Relaxed surfaces of Ti3Ta2C4 (P-3m1)

Miller indices refer to the conventional cell with roughly a = 3.1 Å, c = 12.3 Å. A slab's termination, or an adsorbate's site, needn't be the most stable one. Unless it was free, the lattice is the bulk crystal's, which may come from another functional.

A (01-13) slab (20 C, 10 Ta and 15 Ti atoms), relaxed in r2SCAN:
45
Lattice="3.0943 0 0 -1.5471 14.7359 0 0 0 24.4632" pbc="T T F"
Ta 0 7.257 7.543
C 1.547 8.67 7.5
Ti -0.001 10.331 7.716
C 1.546 11.775 7.676
C 0 0.096 7.813
C 0 3.165 7.837
Ti 0 13.309 7.878
Ti 1.547 1.545 7.978
Ta 1.547 4.578 8.024
Ta 1.546 8.655 9.729
C -0.001 10.156 9.804
Ti 1.546 11.727 9.895
C 0 13.227 9.941
Ti 0 0.003 10.04
C 1.547 1.539 10.049
C 1.548 4.61 10.131
Ti 0.001 3.022 10.163
Ta 0.001 6.121 10.227
Ta -0.001 10.098 11.974
C 1.546 11.592 12.07
Ti -0.001 13.166 12.114
Ti 1.547 1.462 12.232
C 1.547 14.669 12.184
C 0 2.991 12.279
Ti 1.548 4.494 12.349
C 0.001 6.068 12.393
Ta 1.548 7.562 12.489
Ta 1.546 11.538 14.236
C 0 13.05 14.332
Ti 1.547 14.638 14.3
C 1.547 1.385 14.415
Ti 0 2.921 14.424
C 1.547 4.433 14.522
Ti 0.001 5.933 14.569
C 1.548 7.504 14.659
Ta 0.001 9.005 14.734
Ta 0 13.081 16.439
Ti 1.547 1.379 16.486
Ti 1.547 4.351 16.585
C 1.547 14.494 16.626
C 0 2.828 16.65
Ti 1.548 7.329 16.747
C 0.001 5.885 16.787
Ta 1.548 10.403 16.921
C 0 8.989 16.963

A (01-14) slab (24 C, 12 Ta and 18 Ti atoms), relaxed in r2SCAN:
54
Lattice="3.0943 0 0 0 16.3528 0 0 0 26.121" pbc="T T F"
C 0 2.891 7.519
Ta 1.547 4.276 7.555
Ti 1.547 1.243 7.858
C 0 16.167 7.872
C 0 13.106 8.137
Ti 1.547 14.637 8.141
C 0 9.992 8.381
Ti 1.547 11.663 8.375
Ta 1.547 8.577 8.604
Ta 0 6.121 9.423
C 1.547 4.585 9.569
Ti 0 3.014 9.826
C 1.547 1.528 9.895
Ti 0 0.002 10.1
C 1.547 14.846 10.196
Ti 0 13.35 10.342
C 1.547 11.779 10.467
Ta 0 10.286 10.592
Ta 1.547 7.866 11.458
C 0 6.363 11.555
Ti 1.547 4.797 11.758
C 0 3.286 11.899
Ti 1.547 1.746 12.088
C 0 0.234 12.215
Ti 1.547 15.082 12.355
C 0 13.52 12.517
Ta 1.547 12.025 12.617
Ta 0 9.597 13.504
C 1.547 8.103 13.604
Ti 0 6.541 13.766
C 1.547 5.036 13.906
Ti 0 3.523 14.033
C 1.547 1.984 14.222
Ti 0 0.472 14.363
C 1.547 15.259 14.566
Ta 0 13.757 14.663
Ta 1.547 11.337 15.529
C 0 9.843 15.654
Ti 1.547 8.272 15.779
C 0 6.776 15.925
Ti 1.547 5.268 16.021
C 0 3.741 16.226
Ti 1.547 2.256 16.295
C 0 0.684 16.552
Ta 1.547 15.501 16.698
Ta 0 13.046 17.517
Ti 0 9.96 17.746
C 1.547 11.63 17.74
Ti 0 6.985 17.98
C 1.547 8.517 17.984
C 1.547 5.456 18.249
Ti 0 4.026 18.263
Ta 0 0.994 18.566
C 1.547 2.378 18.601

A (01-12) slab (20 C, 10 Ta and 15 Ti atoms), relaxed in r2SCAN:
45
Lattice="3.0943 0 0 0 13.4626 0 0 0 27.3412" pbc="T T F"
Ta 0 7.742 7.628
C 1.547 9.073 7.721
Ti 0 10.617 8.27
C 1.547 12.016 8.473
Ti 0 0.012 8.931
C 1.547 1.491 9.103
Ti 0 2.887 9.5
C 1.547 4.46 9.622
Ta 0 5.86 9.94
Ta 1.547 8.584 9.95
C 0 10.061 10.304
Ti 1.547 11.571 10.65
C 0 13.043 10.953
Ti 1.547 1.049 11.29
C 0 2.56 11.538
Ti 1.547 4.006 11.869
C 0 5.582 12.069
Ta 1.547 7.034 12.442
Ta 0 9.626 12.411
C 1.547 11.085 12.775
Ti 0 12.624 13.074
C 1.547 0.633 13.386
Ti 0 2.134 13.671
C 1.547 3.634 13.955
Ti 0 5.106 14.268
C 1.547 6.645 14.566
Ta 0 8.104 14.931
Ta 1.547 10.696 14.899
C 0 12.147 15.272
Ti 1.547 0.261 15.472
C 0 1.707 15.803
Ti 1.547 3.219 16.051
C 0 4.687 16.389
Ti 1.547 6.159 16.691
C 0 7.669 17.037
Ta 1.547 9.146 17.391
Ta 0 11.87 17.401
C 1.547 13.27 17.719
Ti 0 1.38 17.841
C 1.547 2.776 18.238
Ti 0 4.255 18.411
C 1.547 5.714 18.868
Ti 0 7.112 19.071
C 1.547 8.657 19.62
Ta 0 9.988 19.713
